Relaxed structures: Pm-3n Mo3Ga(100) on Fm-3m TiC(100)

2 cells of Mo3Ga(100) on 5 of TiC(100), with [01-1] along [01-3]; the film is strained by −2.0% and −2.0% in the plane and +1.2% along its normal. The learned potential PET-MAD placed the film on the substrate, for up to three pairs of terminations. DFT then relaxed up to 6 Å on each side of the interface, with the rest of the substrate held and the rest of the film rigid, and the same atoms of each slab alone.

The interface (30 C, 10 Ga, 30 Mo and 30 Ti atoms), relaxed in r2SCAN+rVV10:
100
Lattice="3.0589 6.1178 0 -6.1178 3.0589 0 0 0 38.4" pbc="T T F"
C -0.001 0 7.241
C -3.06 3.059 7.241
C -0.001 3.059 7.241
C -3.06 6.118 7.241
C -0.001 6.118 7.241
Ti -1.531 1.53 7.342
Ti -4.59 4.589 7.342
Ti -1.531 4.589 7.342
Ti 1.528 4.589 7.342
Ti -1.531 7.648 7.342
Ti -0.001 0.002 9.431
C -1.531 1.529 9.415
Ti -3.06 3.061 9.431
Ti -0.001 3.061 9.431
C -4.59 4.588 9.415
C -1.531 4.588 9.415
C 1.528 4.588 9.415
Ti -3.06 6.12 9.431
Ti -0.001 6.12 9.431
C -1.531 7.647 9.415
Ti -1.531 1.532 11.575
C -3.059 3.058 11.568
C 0 3.058 11.568
Ti -4.589 4.591 11.575
Ti -1.531 4.591 11.575
Ti 1.528 4.591 11.575
C -3.059 6.117 11.568
C 0 6.117 11.568
C 3.059 6.117 11.568
Ti -1.53 7.65 11.575
Ti 0 0.001 13.717
Ti -3.065 3.061 13.716
Ti -0.001 3.054 13.711
C -1.53 4.588 13.738
C 1.532 4.589 13.748
Ti -3.062 6.118 13.709
Ti 0.003 6.121 13.711
C -1.531 1.528 13.756
C -4.591 4.584 13.755
C -1.53 7.655 13.759
Ti -1.529 4.585 15.825
Ti 1.541 4.587 15.845
Ti -1.542 1.531 15.853
C -0.007 3.048 15.873
Ti -4.61 4.572 15.869
C -3.055 6.119 15.869
C 0.007 6.131 15.895
Ti -1.518 7.664 15.854
C -3.07 3.053 15.95
C 3.054 6.117 15.967
Ti -0.013 3.1 17.902
Ti -3.045 6.083 17.877
Ti -0.014 6.084 17.942
C -1.503 4.608 18.047
Ti -3.024 3.139 18.052
Ti 3.004 6.092 18.062
C 1.524 4.524 18.183
C -4.58 4.628 18.246
C -1.547 1.551 18.367
C -1.53 7.607 18.367
Ga -0.385 4.828 20.233
Mo -4.532 6.007 20.197
Mo 0.036 7.513 20.282
Mo -0.789 2.178 20.378
Ga -4.841 3.413 20.352
Mo -2.297 6.895 20.363
Mo -2.603 4.101 21.436
Mo 1.96 5.628 21.372
Mo 0.025 3.734 22.743
Mo -0.758 6.014 22.718
Ga -1.903 1.8 22.775
Mo -5.34 4.497 22.765
Ga -3.444 6.394 22.754
Mo -1.517 8.312 22.775
Mo -2.654 4.109 23.947
Mo 1.937 5.642 23.934
Mo -0.749 2.201 25.224
Ga -4.95 3.35 25.224
Ga -0.362 4.88 25.224
Mo -4.567 6.027 25.223
Mo -2.278 6.79 25.224
Mo 0.022 7.556 25.223
Mo -2.656 4.115 26.443
Mo 1.932 5.644 26.443
Ga -1.889 1.821 27.679
Mo 0.019 3.74 27.717
Mo -5.329 4.489 27.716
Mo -0.741 6.019 27.716
Ga -3.418 6.409 27.679
Mo -1.51 8.328 27.717
Mo -2.654 4.115 28.975
Mo 1.934 5.644 28.975
Mo -0.761 2.199 30.128
Mo -4.552 6.033 30.128
Mo -2.29 6.787 30.128
Mo 0.037 7.563 30.128
Ga -4.949 3.351 30.286
Ga -0.361 4.881 30.286
Mo -2.648 4.104 31.296
Mo 1.941 5.633 31.296

The strained slab of Pm-3n Mo3Ga(100) alone (10 Ga and 30 Mo atoms), relaxed in r2SCAN+rVV10:
40
Lattice="3.0589 6.1178 0 -6.1178 3.0589 0 0 0 25.6" pbc="T T F"
Ga -4.902 3.338 7.258
Ga -0.314 4.867 7.258
Mo -0.679 2.192 7.517
Mo -4.537 6.013 7.517
Mo -2.208 6.781 7.517
Mo 0.052 7.542 7.517
Mo -2.608 4.102 8.427
Mo 1.981 5.632 8.427
Mo 0.064 3.735 9.832
Mo -5.279 4.47 9.831
Mo -0.691 6 9.831
Mo -1.465 8.324 9.832
Ga -1.843 1.808 9.882
Ga -3.372 6.397 9.882
Mo -2.607 4.103 11.024
Mo 1.981 5.632 11.024
Mo -0.699 2.19 12.311
Ga -4.901 3.339 12.31
Ga -0.312 4.868 12.31
Mo -4.517 6.016 12.309
Mo -2.228 6.778 12.311
Mo 0.071 7.545 12.309
Mo -2.607 4.103 13.53
Mo 1.981 5.633 13.53
Ga -1.84 1.81 14.765
Mo 0.069 3.728 14.804
Mo -5.28 4.478 14.803
Mo -0.692 6.007 14.803
Ga -3.369 6.398 14.765
Mo -1.461 8.317 14.804
Mo -2.605 4.103 16.062
Mo 1.984 5.633 16.062
Mo -0.712 2.188 17.215
Mo -4.502 6.022 17.215
Mo -2.241 6.776 17.215
Mo 0.086 7.551 17.215
Ga -4.9 3.34 17.373
Ga -0.312 4.869 17.373
Mo -2.598 4.092 18.383
Mo 1.99 5.622 18.383

The interface (30 C, 10 Ga, 30 Mo and 30 Ti atoms), relaxed in r2SCAN+rVV10:
100
Lattice="3.0589 6.1178 0 -6.1178 3.0589 0 0 0 38.4" pbc="T T F"
C -0.001 0 7.242
C -3.06 3.059 7.242
C -0.001 3.059 7.242
C -3.06 6.118 7.242
C -0.001 6.118 7.242
Ti -1.531 1.53 7.342
Ti -4.59 4.589 7.342
Ti -1.531 4.589 7.342
Ti 1.528 4.589 7.342
Ti -1.531 7.648 7.342
Ti -0.001 0.002 9.431
C -1.531 1.529 9.415
Ti -3.06 3.061 9.431
Ti -0.001 3.061 9.431
C -4.59 4.588 9.415
C -1.531 4.588 9.415
C 1.528 4.588 9.415
Ti -3.06 6.12 9.431
Ti -0.001 6.12 9.431
C -1.531 7.647 9.415
Ti -1.531 1.532 11.576
C -3.059 3.058 11.568
C 0 3.058 11.568
Ti -4.589 4.591 11.576
Ti -1.531 4.591 11.576
Ti 1.528 4.591 11.576
C -3.059 6.117 11.568
C 0 6.117 11.568
C 3.059 6.117 11.568
Ti -1.53 7.65 11.576
Ti -0.004 0.003 13.722
C -1.531 1.528 13.743
Ti -3.058 3.059 13.723
Ti -0.002 3.06 13.723
C -4.589 4.589 13.74
C -1.529 4.592 13.743
C 1.527 4.591 13.737
Ti -3.056 6.116 13.722
Ti 0 6.119 13.725
C -1.527 7.646 13.737
Ti -1.536 1.528 15.871
C -3.049 3.06 15.887
C -0.01 3.058 15.887
Ti -4.588 4.589 15.857
Ti -1.523 4.59 15.871
Ti 1.533 4.595 15.855
C -3.054 6.119 15.914
C 0 6.118 15.93
C 3.053 6.117 15.914
Ti -1.533 7.642 15.855
Ti -0.01 3.024 17.929
Ti -3.049 3.094 17.93
Ti -0.011 0.04 17.999
C -4.588 4.588 18.038
C 1.516 4.578 18.035
Ti -3.048 6.079 17.998
Ti 0.001 6.118 18.017
C -1.516 7.658 18.034
C -1.505 1.538 18.183
C -1.554 4.58 18.181
Mo 1.326 4.26 19.994
Mo -1.328 7.972 19.993
Mo -1.39 1.847 20.335
Mo -1.658 4.277 20.327
Ga -4.584 4.588 20.278
Ga 0.004 6.12 21.254
Mo 2.717 5.897 21.36
Mo -2.712 6.338 21.363
Mo -3.819 2.361 22.374
Mo 0.766 3.76 22.376
Ga -1.527 3.06 23.497
Mo 0.389 1.156 23.655
Mo -3.442 4.965 23.658
Mo -1.166 5.725 23.672
Mo 1.172 6.512 23.674
Ga -3.056 7.649 23.698
Mo -3.793 2.297 24.867
Mo 0.74 3.822 24.868
Mo -1.145 1.916 26.128
Mo -1.908 4.204 26.126
Ga -4.586 4.59 26.127
Mo 2.68 5.733 26.126
Ga 0.002 6.119 26.127
Mo -2.674 6.504 26.128
Mo -3.821 2.295 27.38
Mo 0.768 3.825 27.38
Ga -1.527 3.06 28.529
Ga -3.056 7.648 28.529
Mo 0.398 1.153 28.61
Mo -3.454 4.966 28.608
Mo -1.131 5.741 28.61
Mo 1.135 6.496 28.608
Mo -3.821 2.296 29.958
Mo 0.767 3.826 29.958
Mo -1.147 1.932 30.867
Mo -1.902 4.192 30.868
Mo 2.686 5.721 30.868
Mo -2.676 6.52 30.867
Ga -4.583 4.59 31.216
Ga 0.005 6.12 31.216

The strained slab of Pm-3n Mo3Ga(100) alone (10 Ga and 30 Mo atoms), relaxed in r2SCAN+rVV10:
40
Lattice="3.0589 6.1178 0 -6.1178 3.0589 0 0 0 25.6" pbc="T T F"
Mo -4.045 2.219 7.204
Mo 1.005 3.893 7.205
Ga 0.01 6.114 8.142
Ga -4.578 4.585 8.168
Mo -1.142 1.921 8.414
Mo -1.895 4.189 8.411
Mo 2.681 5.739 8.37
Mo -2.661 6.488 8.373
Mo -3.809 2.29 9.525
Mo 0.771 3.82 9.525
Mo 0.401 1.141 10.786
Ga -1.519 3.055 10.835
Mo -3.439 4.97 10.786
Mo -1.13 5.739 10.785
Mo 1.151 6.489 10.784
Ga -3.049 7.644 10.81
Mo -3.813 2.291 12.063
Mo 0.775 3.82 12.063
Mo -1.137 1.911 13.296
Mo -1.901 4.199 13.295
Ga -4.578 4.585 13.296
Mo 2.688 5.729 13.295
Ga 0.01 6.115 13.296
Mo -2.667 6.499 13.296
Mo -3.813 2.291 14.549
Mo 0.775 3.82 14.549
Ga -1.519 3.055 15.698
Ga -3.049 7.644 15.698
Mo 0.406 1.148 15.779
Mo -3.446 4.962 15.777
Mo -1.124 5.737 15.779
Mo 1.142 6.491 15.777
Mo -3.813 2.292 17.127
Mo 0.775 3.821 17.127
Mo -1.139 1.927 18.035
Mo -1.895 4.187 18.037
Mo 2.694 5.716 18.037
Mo -2.668 6.515 18.035
Ga -4.576 4.586 18.384
Ga 0.013 6.115 18.384
